Relaxed structures from a DFT study of an adlayer of MeCp on Al/Sc-terminated Al3Sc(111)

They can include metastable forms and reference structures, such as a clean host or a free molecule. Learned potentials proposed many of the starting structures, and made any amorphous part.

A slab (Al84C36H42Sc28), relaxed in rev-vdW-DF2 with the first 56 atoms held:
190
Lattice="15.3199 0 0 -7.66 13.2674 0 0 0 27.5" pbc="T T F"
Sc 0 0 6
Al 7.66 0 6
Al 2.736 0.948 6
Al 10.396 0.948 6
Sc 5.471 1.895 6
Al 13.131 1.895 6
Al 0.547 2.843 6
Al 8.207 2.843 6
Al 3.283 3.791 6
Sc 10.943 3.791 6
Al -1.641 4.738 6
Al 6.019 4.738 6
Sc 1.094 5.686 6
Al 8.754 5.686 6
Al -3.83 6.634 6
Al 3.83 6.634 6
Al -1.094 7.581 6
Sc 6.566 7.581 6
Al 1.641 8.529 6
Al 9.301 8.529 6
Sc -3.283 9.477 6
Al 4.377 9.477 6
Al -0.547 10.424 6
Al 7.113 10.424 6
Al -5.471 11.372 6
Sc 2.189 11.372 6
Al -2.736 12.32 6
Al 4.924 12.32 6
Al 6.019 0.316 8.364
Al 13.678 0.316 8.364
Al 1.094 1.264 8.364
Sc 8.754 1.264 8.364
Al 3.83 2.211 8.364
Al 11.49 2.211 8.364
Sc -1.094 3.159 8.364
Al 6.566 3.159 8.364
Al 1.641 4.107 8.364
Al 9.301 4.107 8.364
Sc 4.377 5.054 8.364
Al 12.037 5.054 8.364
Al -0.547 6.002 8.364
Al 7.113 6.002 8.364
Al 2.189 6.95 8.364
Sc 9.848 6.95 8.364
Al -2.736 7.897 8.364
Al 4.924 7.897 8.364
Sc 0 8.845 8.364
Al 7.66 8.845 8.364
Al -4.924 9.793 8.364
Al 2.736 9.793 8.364
Al -2.189 10.74 8.364
Sc 5.471 10.74 8.364
Al 0.547 11.688 8.364
Al 8.207 11.688 8.364
Sc -4.377 12.636 8.364
Al 3.283 12.636 8.364
Sc 12.052 0.603 10.7
Sc 2.16 2.548 10.716
Al 12.551 3.472 10.75
Sc 7.638 4.435 10.7
Sc -2.181 6.322 10.679
Al 5.427 6.301 10.729
Al 8.234 7.229 10.728
Sc 3.277 8.214 10.695
Sc 8.776 10.087 10.741
Sc -1.077 12.033 10.725
Al 4.366 0.664 10.844
Al -0.573 1.538 10.788
Al 7.105 1.629 10.798
Al 9.884 2.538 10.772
Al 4.92 3.466 10.8
Al -0.03 4.431 10.844
Al 10.395 5.329 10.842
Al 2.708 5.381 10.805
Al 0.543 7.259 10.824
Al -4.364 8.182 10.841
Al -1.678 9.168 10.781
Al 5.999 9.206 10.751
Al 1.088 10.101 10.846
Al 3.791 11.042 10.787
Al -3.825 11.073 10.833
Al 6.584 11.998 10.847
Al -6.046 12.989 10.802
Al 1.684 12.951 10.825
Al 7.737 0.145 13.001
Al 0.409 2.763 13.028
Sc 6.541 7.571 13.004
Al 13.012 2.031 13.09
Al 8.448 2.937 13.064
Al 3.321 3.843 13.066
Al -1.857 4.673 13.073
Al 5.97 4.846 13.071
Al -1.125 7.643 13.074
Al 9.225 8.386 13.08
Al 1.581 8.499 13.121
Al 7.072 10.347 13.137
Al -0.632 10.353 13.064
Al -5.5 11.518 13.055
Al 4.847 12.198 13.05
Al -2.758 12.401 13.112
Al 2.71 0.941 13.185
Al 10.443 1.107 13.165
Al 11.452 6.486 13.159
Al 3.84 6.636 13.157
Al 4.392 9.459 13.171
Al 8.76 5.667 13.275
Sc -3.421 9.5 13.509
Sc 5.525 1.983 13.595
Sc 1.043 5.634 13.568
Sc 2.093 11.375 13.638
Sc 7.537 13.219 13.736
Sc 10.926 3.858 14.559
H -0.488 3.519 15.443
H 9.26 8.782 15.417
C -5.03 9.137 15.379
C -4.634 10.512 15.433
H 8.099 2.034 15.491
H 6.747 4.336 15.516
C 0.175 4.371 15.547
H -5.312 11.362 15.458
H 13.138 1.469 15.612
C 7.022 2.116 15.583
C 6.301 3.341 15.566
H -0.497 11.222 15.562
C 0.583 11.324 15.637
H 5.095 12.076 15.613
H 8.556 0.274 15.725
C 13.917 0.719 15.721
H 2.188 3.424 15.716
C 1.592 4.333 15.698
C -0.25 5.714 15.704
H -1.28 6.058 15.709
C -3.891 8.353 15.727
C 1.307 12.543 15.716
C 6.049 12.579 15.708
H 4.223 5.792 15.824
H -0.774 8.571 15.84
C -3.261 10.548 15.817
C 6.109 1.068 15.88
C 4.944 3.034 15.862
H -3.894 7.278 15.857
H 4.637 9.664 15.913
H 7.041 9.768 15.859
C 1.509 10.27 15.869
C -0.037 0.949 16.037
H 4.157 3.759 16.017
C 2.046 5.653 15.995
C 0.907 6.489 15.977
C -2.815 9.219 16.032
H 1.266 9.22 15.956
H -2.691 11.446 16.045
C 2.663 12.23 15.986
H 6.363 0.027 16.053
C 4.827 1.642 16.079
H 8.979 6.512 16.078
C 2.786 10.82 16.124
C 7.264 11.934 16.077
H 0.44 1.907 16.205
C -7.09 12.953 16.244
H 3.438 12.96 16.196
H 2.699 1.386 16.278
H 0.922 7.534 16.255
H -4.026 13.15 16.378
C 3.393 6.099 16.478
H 3.428 7.194 16.537
C 3.636 0.947 16.643
C -1.507 8.807 16.623
C 7.405 10.527 16.574
H -6.082 12.793 16.608
C 11.024 2.707 16.748
H 13.18 3.318 16.729
C 12.129 3.591 16.709
C 11.625 4.918 16.741
C 3.952 10.061 16.683
H 11.067 1.622 16.789
C 9.846 3.496 16.809
C 10.206 4.867 16.82
H -3.081 5.811 16.808
H 8.448 10.299 16.823
H 8.832 3.13 16.936
C 9.249 6.007 17.021
H -1.086 9.605 17.25
H -1.627 7.91 17.25
H 3.595 9.206 17.274
H 4.542 10.702 17.353
H 8.312 5.639 17.467
H 3.594 5.698 17.486
H 6.818 10.405 17.499
H 3.635 1.02 17.745
H 9.671 6.767 17.695

A slab (Al84C36H42Sc28), relaxed in rev-vdW-DF2 with the first 56 atoms held:
190
Lattice="15.3199 0 0 -7.66 13.2674 0 0 0 27.5" pbc="T T F"
Sc 0 0 6
Al 7.66 0 6
Al 2.736 0.948 6
Al 10.396 0.948 6
Sc 5.471 1.895 6
Al 13.131 1.895 6
Al 0.547 2.843 6
Al 8.207 2.843 6
Al 3.283 3.791 6
Sc 10.943 3.791 6
Al -1.641 4.738 6
Al 6.019 4.738 6
Sc 1.094 5.686 6
Al 8.754 5.686 6
Al -3.83 6.634 6
Al 3.83 6.634 6
Al -1.094 7.581 6
Sc 6.566 7.581 6
Al 1.641 8.529 6
Al 9.301 8.529 6
Sc -3.283 9.477 6
Al 4.377 9.477 6
Al -0.547 10.424 6
Al 7.113 10.424 6
Al -5.471 11.372 6
Sc 2.189 11.372 6
Al -2.736 12.32 6
Al 4.924 12.32 6
Al 6.019 0.316 8.364
Al 13.678 0.316 8.364
Al 1.094 1.264 8.364
Sc 8.754 1.264 8.364
Al 3.83 2.211 8.364
Al 11.49 2.211 8.364
Sc -1.094 3.159 8.364
Al 6.566 3.159 8.364
Al 1.641 4.107 8.364
Al 9.301 4.107 8.364
Sc 4.377 5.054 8.364
Al 12.037 5.054 8.364
Al -0.547 6.002 8.364
Al 7.113 6.002 8.364
Al 2.189 6.95 8.364
Sc 9.848 6.95 8.364
Al -2.736 7.897 8.364
Al 4.924 7.897 8.364
Sc 0 8.845 8.364
Al 7.66 8.845 8.364
Al -4.924 9.793 8.364
Al 2.736 9.793 8.364
Al -2.189 10.74 8.364
Sc 5.471 10.74 8.364
Al 0.547 11.688 8.364
Al 8.207 11.688 8.364
Sc -4.377 12.636 8.364
Al 3.283 12.636 8.364
Sc 12.04 0.612 10.682
Sc 2.182 2.547 10.703
Sc 7.636 4.445 10.69
Sc -2.16 6.3 10.709
Al 5.425 6.3 10.745
Al 8.232 7.23 10.727
Sc 3.291 8.238 10.7
Sc 8.781 10.06 10.716
Sc -1.092 12.044 10.722
Al -6.055 12.968 10.747
Al 4.363 0.668 10.822
Al 7.105 1.635 10.798
Al 9.852 2.568 10.761
Al 12.548 3.43 10.818
Al 4.916 3.477 10.81
Al 10.405 5.33 10.833
Al 2.704 5.395 10.806
Al 0.555 7.269 10.836
Al -4.351 8.175 10.84
Al -1.667 9.189 10.781
Al 6.022 9.226 10.766
Al 1.096 10.126 10.834
Al -3.846 11.048 10.801
Al 3.843 11.078 10.85
Al 6.617 12.011 10.821
Al 1.681 12.961 10.818
Al -0.566 1.545 10.852
Al -0.016 4.394 10.896
Al 7.745 0.142 13.003
Al 10.459 1.216 13.047
Sc 6.56 7.582 13.018
Al -1.121 7.702 13.03
Al -5.604 11.52 13.046
Al -2.827 12.335 13.036
Al 2.597 0.884 13.091
Al 8.361 2.927 13.142
Al 3.28 3.898 13.076
Al -1.829 4.588 13.108
Al 5.981 4.819 13.084
Al 9.238 8.378 13.066
Al 1.608 8.581 13.116
Al 4.452 9.494 13.149
Al -0.563 10.408 13.115
Al 5.122 12.357 13.115
Al 0.489 2.695 13.16
Al 11.476 6.445 13.154
Al 3.852 6.649 13.168
Al 13.132 1.867 13.32
Al 8.772 5.661 13.252
Al 7.141 10.439 13.258
Sc 5.463 1.928 13.529
Sc -3.404 9.504 13.483
Sc 1.011 5.702 13.572
Sc 2.223 11.451 13.561
Sc -7.642 13.247 14.456
Sc 10.925 3.845 14.573
H 9.529 8.244 15.432
C -4.881 8.84 15.374
C -4.832 10.264 15.39
H -5.703 10.912 15.364
H 9.278 0.67 15.515
H -1.409 6.645 15.482
H -0.854 4.009 15.574
C -0.13 4.816 15.62
C -0.417 6.206 15.564
C 3.271 12.444 15.633
C 1.923 12.899 15.585
H 4.148 13.086 15.592
H 3.465 0.615 15.678
C 5.705 0.684 15.689
C 4.38 1.198 15.679
C -3.579 8.37 15.732
H -1.668 12.905 15.709
C 6.596 1.782 15.801
C 4.468 2.611 15.764
H 7.347 4.524 15.797
C 0.798 6.905 15.814
H 5.345 10.46 15.822
C -3.517 10.653 15.762
C 1.077 11.778 15.783
H 7.67 1.71 15.921
C 5.84 2.982 15.862
H 3.635 3.301 15.857
C 1.256 4.674 15.898
H 5.693 5.138 15.948
H 3.827 6.834 15.914
H -3.327 7.33 15.908
H 0.893 7.977 15.925
H -0.596 9.513 15.862
C 3.263 11.044 15.913
H -0.004 11.797 15.872
C -2.751 9.485 16.011
C 1.908 10.645 15.975
H -3.199 11.669 15.979
H 1.757 3.734 16.095
C 1.829 5.964 16.055
H 8.662 6.3 16.216
H 4.224 9.137 16.212
H 1.58 9.647 16.247
C 6.367 4.326 16.253
H 7.535 9.959 16.313
C 4.419 10.209 16.358
C 0.887 0.979 16.543
H 1.555 1.83 16.473
H 14.173 1.897 16.537
C -0.526 1.014 16.595
C 3.181 6.277 16.615
C -1.388 9.449 16.623
C 10.939 2.663 16.738
H -5.352 12.533 16.743
C -6.375 12.89 16.66
C 6.667 12.949 16.738
H 10.966 1.578 16.753
H 8.753 3.119 16.837
H 13.099 3.236 16.818
C 9.775 3.476 16.769
C 12.059 3.525 16.756
C 10.169 4.842 16.832
C 11.588 4.859 16.803
C 7.789 12.079 16.803
H 3.712 5.359 16.896
H -3.1 5.735 16.917
H 5.634 12.65 16.88
C 9.281 6.025 17.088
H -1.234 8.517 17.187
C 7.77 10.62 17.166
H 6.489 4.382 17.35
H -1.254 10.292 17.318
H 9.88 6.903 17.365
H 4.601 10.371 17.436
H 3.078 6.892 17.525
H 8.745 10.307 17.564
H 8.592 5.814 17.921
H 7.014 10.43 17.942

A slab (Al84C42H49Sc28), relaxed in rev-vdW-DF2 with the first 56 atoms held:
203
Lattice="15.3199 0 0 -7.66 13.2674 0 0 0 27.5" pbc="T T F"
Sc 0 0 6
Al 7.66 0 6
Al 2.736 0.948 6
Al 10.396 0.948 6
Sc 5.471 1.895 6
Al 13.131 1.895 6
Al 0.547 2.843 6
Al 8.207 2.843 6
Al 3.283 3.791 6
Sc 10.943 3.791 6
Al -1.641 4.738 6
Al 6.019 4.738 6
Sc 1.094 5.686 6
Al 8.754 5.686 6
Al -3.83 6.634 6
Al 3.83 6.634 6
Al -1.094 7.581 6
Sc 6.566 7.581 6
Al 1.641 8.529 6
Al 9.301 8.529 6
Sc -3.283 9.477 6
Al 4.377 9.477 6
Al -0.547 10.424 6
Al 7.113 10.424 6
Al -5.471 11.372 6
Sc 2.189 11.372 6
Al -2.736 12.32 6
Al 4.924 12.32 6
Al 6.019 0.316 8.364
Al 13.678 0.316 8.364
Al 1.094 1.264 8.364
Sc 8.754 1.264 8.364
Al 3.83 2.211 8.364
Al 11.49 2.211 8.364
Sc -1.094 3.159 8.364
Al 6.566 3.159 8.364
Al 1.641 4.107 8.364
Al 9.301 4.107 8.364
Sc 4.377 5.054 8.364
Al 12.037 5.054 8.364
Al -0.547 6.002 8.364
Al 7.113 6.002 8.364
Al 2.189 6.95 8.364
Sc 9.848 6.95 8.364
Al -2.736 7.897 8.364
Al 4.924 7.897 8.364
Sc 0 8.845 8.364
Al 7.66 8.845 8.364
Al -4.924 9.793 8.364
Al 2.736 9.793 8.364
Al -2.189 10.74 8.364
Sc 5.471 10.74 8.364
Al 0.547 11.688 8.364
Al 8.207 11.688 8.364
Sc -4.377 12.636 8.364
Al 3.283 12.636 8.364
Sc 12.084 0.594 10.691
Sc 2.188 2.549 10.691
Al 12.552 3.482 10.734
Sc 7.655 4.411 10.698
Sc -2.197 6.327 10.696
Sc 3.261 8.211 10.669
Al -1.712 9.185 10.714
Sc 8.793 10.105 10.729
Sc -1.06 12.042 10.72
Al -0.548 1.588 10.816
Al 7.09 1.639 10.789
Al 9.897 2.536 10.789
Al -0.014 4.435 10.829
Al 2.727 5.392 10.81
Al 5.471 6.355 10.753
Al 8.16 7.221 10.806
Al 0.538 7.261 10.811
Al 6.021 9.122 10.8
Al 1.102 10.146 10.783
Al 3.799 11.021 10.781
Al -3.8 11.081 10.837
Al -6.035 12.994 10.781
Al 4.384 0.656 10.868
Al 4.932 3.505 10.876
Al 10.375 5.332 10.854
Al -4.394 8.18 10.871
Al 6.589 11.96 10.851
Al 1.694 12.975 10.853
Al 7.689 0.177 13.022
Al 13.04 2.044 13.039
Al 6.053 5.004 13.039
Al -1.172 7.699 12.984
Al 1.61 8.603 12.993
Al -0.644 10.343 13.01
Al -5.447 11.525 13.018
Al 4.839 12.186 13.022
Al 0.499 2.88 13.092
Al 8.458 2.92 13.119
Al 3.262 3.894 13.102
Al -1.805 4.645 13.066
Al 3.911 6.665 13.122
Al 9.128 8.37 13.1
Al 7.088 10.2 13.103
Al 2.751 0.968 13.173
Al 10.499 1.107 13.164
Al 11.453 6.438 13.154
Al 4.382 9.458 13.171
Al -2.709 12.41 13.176
Al 8.736 5.683 13.353
Sc 15.22 0.004 13.465
Sc 1.01 5.768 13.527
Sc -3.428 9.478 13.523
Sc 2.084 11.438 13.611
Sc 5.529 2.026 13.707
Sc 6.425 7.649 14.495
Sc 11.005 3.816 14.577
H -0.423 12.856 15.151
H 12.84 1.18 15.341
H -1.497 6.904 15.282
H 9.389 8.221 15.314
C -5 8.794 15.257
C -4.918 10.223 15.348
H -5.764 10.9 15.302
H 5.265 11.768 15.292
C 0.495 12.283 15.297
C 6.13 12.432 15.305
C 13.746 0.584 15.398
H 7.166 4.204 15.387
C -0.489 6.5 15.378
H -0.322 10.2 15.384
H 4.457 4.33 15.521
C 0.712 7.248 15.549
H 0.789 8.327 15.515
C 0.536 10.863 15.457
C 6.482 3.374 15.576
C 5.067 3.45 15.687
H -0.908 4.334 15.723
C -0.185 5.138 15.662
C -3.753 8.269 15.734
C 7.449 12.02 15.661
C -0.286 1.032 15.8
H 7.743 10.987 15.817
C 1.719 12.806 15.803
H 9.619 0.593 15.882
C 6.867 2.055 15.945
H 1.962 3.035 15.895
C 1.735 6.347 15.927
H -3.56 7.216 15.915
H 3.805 8.502 15.932
C -3.639 10.547 15.872
H -4.941 13.201 15.934
H 7.888 1.703 16.04
H -0.004 2.058 16.014
C 1.18 5.045 16.025
C 1.79 10.536 16.039
C -7.115 13.17 16.008
C 4.599 2.185 16.115
H -3.292 11.546 16.103
H 2.749 6.619 16.197
C -2.95 9.348 16.179
C 5.71 1.333 16.331
H 3.576 1.928 16.349
C 4.789 8.183 16.262
C 2.495 11.738 16.307
H 4.633 5.951 16.386
H 2.101 9.556 16.39
H 13.374 2.899 16.535
H 9.212 6.3 16.499
C 5.223 6.853 16.485
H 5.873 10.12 16.524
H 11.167 1.405 16.64
C 12.363 3.279 16.61
C 1.834 3.847 16.628
C 5.881 9.037 16.553
C 11.192 2.488 16.668
C -5.768 13.18 16.663
C 11.983 4.634 16.776
H -2.656 5.479 16.846
H -1.526 12.482 16.752
C 10.087 3.357 16.862
C 6.573 6.892 16.911
H -1.053 8.494 16.863
H 9.049 3.07 17.008
H 2.82 4.097 17.037
C 10.579 4.684 16.958
C 6.98 8.255 16.994
C -1.804 9.242 17.14
H 4.306 12.687 17.075
C 5.667 0.104 17.192
H 7.149 6.022 17.209
H 1.99 0.796 17.31
C 9.786 5.886 17.343
H -1.303 10.206 17.293
C 3.621 11.858 17.286
H -5.635 12.288 17.293
H 4.202 10.931 17.362
H 1.222 3.457 17.46
H 9.118 8.37 17.481
H -3.027 13.127 17.466
H 8.24 9.907 17.575
H 10.443 6.677 17.729
C 8.155 8.823 17.736
H 6.212 0.306 18.13
H 9.07 5.633 18.141
H -2.211 8.932 18.119
H 3.188 12.045 18.285
H 8.003 8.671 18.819

A slab (Al84C42H49Sc28), relaxed in rev-vdW-DF2 with the first 56 atoms held:
203
Lattice="15.3199 0 0 -7.66 13.2674 0 0 0 27.5" pbc="T T F"
Sc 0 0 6
Al 7.66 0 6
Al 2.736 0.948 6
Al 10.396 0.948 6
Sc 5.471 1.895 6
Al 13.131 1.895 6
Al 0.547 2.843 6
Al 8.207 2.843 6
Al 3.283 3.791 6
Sc 10.943 3.791 6
Al -1.641 4.738 6
Al 6.019 4.738 6
Sc 1.094 5.686 6
Al 8.754 5.686 6
Al -3.83 6.634 6
Al 3.83 6.634 6
Al -1.094 7.581 6
Sc 6.566 7.581 6
Al 1.641 8.529 6
Al 9.301 8.529 6
Sc -3.283 9.477 6
Al 4.377 9.477 6
Al -0.547 10.424 6
Al 7.113 10.424 6
Al -5.471 11.372 6
Sc 2.189 11.372 6
Al -2.736 12.32 6
Al 4.924 12.32 6
Al 6.019 0.316 8.364
Al 13.678 0.316 8.364
Al 1.094 1.264 8.364
Sc 8.754 1.264 8.364
Al 3.83 2.211 8.364
Al 11.49 2.211 8.364
Sc -1.094 3.159 8.364
Al 6.566 3.159 8.364
Al 1.641 4.107 8.364
Al 9.301 4.107 8.364
Sc 4.377 5.054 8.364
Al 12.037 5.054 8.364
Al -0.547 6.002 8.364
Al 7.113 6.002 8.364
Al 2.189 6.95 8.364
Sc 9.848 6.95 8.364
Al -2.736 7.897 8.364
Al 4.924 7.897 8.364
Sc 0 8.845 8.364
Al 7.66 8.845 8.364
Al -4.924 9.793 8.364
Al 2.736 9.793 8.364
Al -2.189 10.74 8.364
Sc 5.471 10.74 8.364
Al 0.547 11.688 8.364
Al 8.207 11.688 8.364
Sc -4.377 12.636 8.364
Al 3.283 12.636 8.364
Sc 12.055 0.638 10.664
Sc 2.18 2.513 10.661
Al 9.854 2.593 10.705
Sc 7.603 4.429 10.714
Al 2.682 5.4 10.667
Sc -2.189 6.308 10.684
Sc 3.316 8.261 10.704
Sc 8.786 10.074 10.676
Al 4.367 0.63 10.845
Al 7.082 1.619 10.757
Al 4.871 3.491 10.839
Al 10.365 5.338 10.801
Al 5.459 6.391 10.768
Al 0.589 7.256 10.773
Al -1.641 9.127 10.84
Al 1.122 10.102 10.797
Al 3.81 11.116 10.761
Sc -1.075 11.994 10.752
Al 6.62 12.033 10.782
Al -6.04 12.938 10.802
Al 1.653 13.013 10.825
Al -0.54 1.583 10.938
Al 12.571 3.479 10.947
Al 8.193 7.236 10.854
Al -4.363 8.183 10.873
Al 6.053 9.194 10.859
Al -3.83 11.059 10.862
Al 0.01 4.424 10.95
Al 10.51 1.252 12.938
Al 7.644 0.172 13.042
Al 2.927 3.967 12.953
Al 5.917 4.869 13.009
Al 3.586 6.545 13.022
Al -0.878 7.387 13.049
Al 4.35 9.661 13.016
Al 2.588 0.895 13.065
Al 8.38 2.896 13.109
Al 11.439 6.402 13.069
Al 9.269 8.461 13.114
Al -0.488 10.296 13.064
Al 7.202 10.592 13.119
Al 5.132 12.388 13.088
Al 1.633 8.436 13.2
Al -5.496 11.434 13.168
Al -2.791 12.386 13.182
Al 13.173 1.879 13.292
Al -1.612 4.741 13.313
Al 8.755 5.661 13.295
Sc 5.458 2.012 13.446
Al 0.512 2.835 13.352
Sc 2.147 11.494 13.384
Sc -3.233 9.425 13.527
Sc 6.425 7.679 13.584
Sc 11.019 3.769 14.437
Sc 0.05 0.006 14.452
Sc 1.041 5.62 14.662
H 11.125 0.538 15.148
C 5.178 3.775 15.131
H 5.005 4.848 15.108
H 8.455 0.636 15.204
H 3.039 3.08 15.195
H 3.955 9.171 15.236
C 2.806 12.946 15.232
C 1.376 12.982 15.209
C 4.099 2.831 15.267
H -2.112 7.023 15.328
C 4.878 8.599 15.317
H 4.045 6.538 15.533
C 4.917 7.187 15.53
C -2.566 8.005 15.454
H 10.583 7.509 15.585
C -3.955 8.261 15.607
C 0.918 11.701 15.638
C 6.347 3.15 15.67
C 6.155 9.122 15.688
C -1.87 9.227 15.683
H -0.79 9.338 15.735
H 6.424 10.175 15.719
C 3.202 11.661 15.681
H 7.322 3.617 15.77
H -0.117 11.428 15.813
C 4.621 1.668 15.88
C -4.103 9.639 15.92
H 4.222 11.356 15.885
H -2.189 12.304 15.874
C 6.215 6.854 15.995
H 1.905 8.762 16.011
C -2.82 10.226 16.014
C 2.042 10.91 15.974
H -5.055 12.613 15.998
C 6.967 8.051 16.125
H -5.023 10.166 16.15
H 4.03 0.82 16.208
H 12.294 1.477 16.233
H 1.718 1.896 16.239
C 5.994 1.88 16.176
H -1.771 3.788 16.203
H 6.539 5.87 16.32
C -6.048 12.927 16.305
C 1.143 0.993 16.412
C 11.812 2.438 16.378
C 12.491 3.672 16.399
H 8.834 9.045 16.422
H 8.504 5.279 16.542
C 10.441 2.684 16.645
H -1.368 5.615 16.636
H 0.096 7.817 16.617
C -2.526 11.56 16.614
C 8.194 12.062 16.624
H 9.667 1.928 16.737
C 11.542 4.691 16.686
C -0.292 5.642 16.728
C 0.487 6.816 16.728
H 8.895 7.304 16.732
C 2.002 9.613 16.701
H 8.24 10.979 16.689
C -0.226 0.942 16.782
H 11.745 5.753 16.816
C 8.273 8.198 16.822
H 7.059 0.083 16.862
C 10.274 4.075 16.866
C 0.576 4.539 16.94
C 1.839 6.442 16.946
H -0.874 1.79 16.989
C 7.062 12.85 16.956
H 0.282 3.501 17.057
C 1.894 5.036 17.124
H 2.684 7.109 17.084
H -3.417 11.965 17.114
C 6.814 1.104 17.163
H 2.918 9.467 17.291
H 7.755 1.625 17.379
H 4.018 4.646 17.401
C 9.03 4.751 17.352
H 1.149 9.585 17.394
H -1.742 11.465 17.383
H 4.937 12.943 17.425
H 5.641 11.304 17.495
H 2.977 3.221 17.632
C 5.839 12.37 17.676
H 8.33 4.027 17.792
C 3.037 4.308 17.764
H 8.11 8.382 17.899
H 6.255 1.034 18.11
H 9.27 5.493 18.128
H 3.007 4.505 18.849
H 5.996 12.483 18.762

A slab (Al84C42H49Sc28), relaxed in rev-vdW-DF2 with the first 56 atoms held:
203
Lattice="15.3199 0 0 -7.66 13.2674 0 0 0 27.5" pbc="T T F"
Sc 0 0 6
Al 7.66 0 6
Al 2.736 0.948 6
Al 10.396 0.948 6
Sc 5.471 1.895 6
Al 13.131 1.895 6
Al 0.547 2.843 6
Al 8.207 2.843 6
Al 3.283 3.791 6
Sc 10.943 3.791 6
Al -1.641 4.738 6
Al 6.019 4.738 6
Sc 1.094 5.686 6
Al 8.754 5.686 6
Al -3.83 6.634 6
Al 3.83 6.634 6
Al -1.094 7.581 6
Sc 6.566 7.581 6
Al 1.641 8.529 6
Al 9.301 8.529 6
Sc -3.283 9.477 6
Al 4.377 9.477 6
Al -0.547 10.424 6
Al 7.113 10.424 6
Al -5.471 11.372 6
Sc 2.189 11.372 6
Al -2.736 12.32 6
Al 4.924 12.32 6
Al 6.019 0.316 8.364
Al 13.678 0.316 8.364
Al 1.094 1.264 8.364
Sc 8.754 1.264 8.364
Al 3.83 2.211 8.364
Al 11.49 2.211 8.364
Sc -1.094 3.159 8.364
Al 6.566 3.159 8.364
Al 1.641 4.107 8.364
Al 9.301 4.107 8.364
Sc 4.377 5.054 8.364
Al 12.037 5.054 8.364
Al -0.547 6.002 8.364
Al 7.113 6.002 8.364
Al 2.189 6.95 8.364
Sc 9.848 6.95 8.364
Al -2.736 7.897 8.364
Al 4.924 7.897 8.364
Sc 0 8.845 8.364
Al 7.66 8.845 8.364
Al -4.924 9.793 8.364
Al 2.736 9.793 8.364
Al -2.189 10.74 8.364
Sc 5.471 10.74 8.364
Al 0.547 11.688 8.364
Al 8.207 11.688 8.364
Sc -4.377 12.636 8.364
Al 3.283 12.636 8.364
Sc 12.037 0.626 10.674
Sc 2.226 2.539 10.692
Sc 7.659 4.42 10.689
Sc -2.188 6.288 10.746
Al 8.157 7.289 10.739
Sc 3.278 8.246 10.692
Sc 8.774 10.108 10.676
Al -6.058 12.97 10.726
Al 4.374 0.626 10.832
Al -0.53 1.568 10.84
Al 7.078 1.579 10.759
Al 9.85 2.534 10.794
Al 12.565 3.44 10.786
Al 4.937 3.498 10.846
Al 0.04 4.402 10.847
Al 2.712 5.415 10.785
Al 10.375 5.382 10.843
Al 5.476 6.363 10.818
Al -4.376 8.25 10.81
Al -1.698 9.175 10.751
Al 1.064 10.089 10.806
Al 3.88 11.069 10.794
Sc -1.085 11.989 10.76
Al 1.639 12.975 10.755
Al 0.537 7.266 10.867
Al 6.046 9.172 10.865
Al -3.834 11.04 10.859
Al 6.587 12.009 10.878
Al 7.676 0.115 13.025
Al 10.372 0.974 13.048
Al 8.158 2.784 13.027
Al 3.227 3.929 13.036
Al -1.651 4.572 13.016
Al -5.684 11.536 13.036
Al 2.553 0.869 13.073
Al 6.001 4.904 13.11
Al 8.584 5.84 13.065
Al 3.804 6.63 13.132
Al 11.415 6.75 13.06
Al -1.201 7.768 13.074
Al 9.089 8.474 13.077
Al 1.623 8.591 13.105
Al 4.374 9.563 13.127
Al -2.819 12.305 13.104
Al 13.197 1.844 13.155
Al 0.535 2.727 13.194
Al 7.083 10.484 13.229
Sc 2.162 11.409 13.204
Al 4.96 12.348 13.217
Sc 5.371 1.926 13.507
Sc 10.863 3.858 13.483
Al -0.583 10.419 13.467
Sc 0.978 5.689 13.631
Sc -3.495 9.533 13.81
Sc 6.393 7.68 14.227
Sc 15.244 0.004 14.469
H 1.989 12.641 15.159
H -1.812 5.862 15.274
H 9.006 10.122 15.279
C 4.441 3.154 15.444
H 3.899 4.095 15.4
C 9.732 4.96 15.424
H 8.956 5.724 15.409
C -0.74 5.849 15.443
H -0.227 8.043 15.415
H 2.798 1.631 15.487
C 3.865 1.854 15.508
C 0.087 7.007 15.513
C -5.268 9.944 15.529
H -0.545 11.883 15.454
H -4.444 12.008 15.514
C 9.517 3.568 15.628
C 11.126 5.205 15.576
H 11.585 6.188 15.627
C 0.296 11.187 15.563
C 1.664 11.677 15.573
H 11.455 0.895 15.718
C 5.83 3.032 15.738
H 8.549 3.086 15.702
H 3.733 8.38 15.725
C -4.276 10.949 15.677
C 4.908 0.943 15.841
H 8.138 0.918 15.9
C 10.763 2.95 15.929
H 6.511 3.87 15.866
C 11.753 3.967 15.874
C 0.03 4.742 15.89
H 5.673 10.205 15.94
C 6.107 1.669 16.032
H -0.334 3.726 16.015
C 1.359 6.599 15.992
C 4.761 8.169 16.014
C -4.711 8.722 15.992
H 13.532 1.894 16.144
H 12.798 3.844 16.144
H 10.069 7.781 16.081
C 5.783 9.143 16.137
H -2.864 13.153 16.064
H 2.178 7.264 16.244
C -3.114 10.342 16.213
C 1.306 5.213 16.289
H 5.193 12.55 16.302
C 14.197 1.074 16.387
C 10.957 1.557 16.446
H 4.78 5.963 16.411
C 5.313 6.909 16.37
C -3.397 8.964 16.458
H -2.215 10.869 16.522
C 2.41 10.905 16.46
C 6.183 12.969 16.462
C 7.352 1.113 16.645
C 6.962 8.482 16.569
C 0.273 10.142 16.562
H 10 1.093 16.707
C 0.259 1.184 16.684
H 3.47 11.032 16.683
H 0.824 2.107 16.773
C 6.668 7.104 16.752
H 7.915 8.948 16.81
C 7.353 12.242 16.806
H -0.609 9.594 16.877
H 2.39 3.453 17.005
H -1.61 7.814 17.031
H 7.409 11.175 17.005
C -6.901 13.159 16.995
C 1.544 9.959 17.092
H 7.146 0.161 17.153
C 2.224 4.51 17.241
H 7.441 5.107 17.179
H 3.202 5.002 17.317
H 2.873 0.214 17.423
H 11.579 1.568 17.354
H 7.761 1.811 17.392
C -2.632 8.036 17.357
C 7.515 6.144 17.531
H 8.576 6.43 17.527
H -3.156 7.078 17.473
H -5.366 11.824 17.736
C -5.644 12.884 17.763
H 2.886 8.548 18.05
H 1.77 4.551 18.246
C 1.923 9.053 18.224
H 1.157 8.284 18.399
H -2.56 8.488 18.361
H 7.185 6.147 18.584
H -5.818 13.153 18.819
H 2.036 9.63 19.157
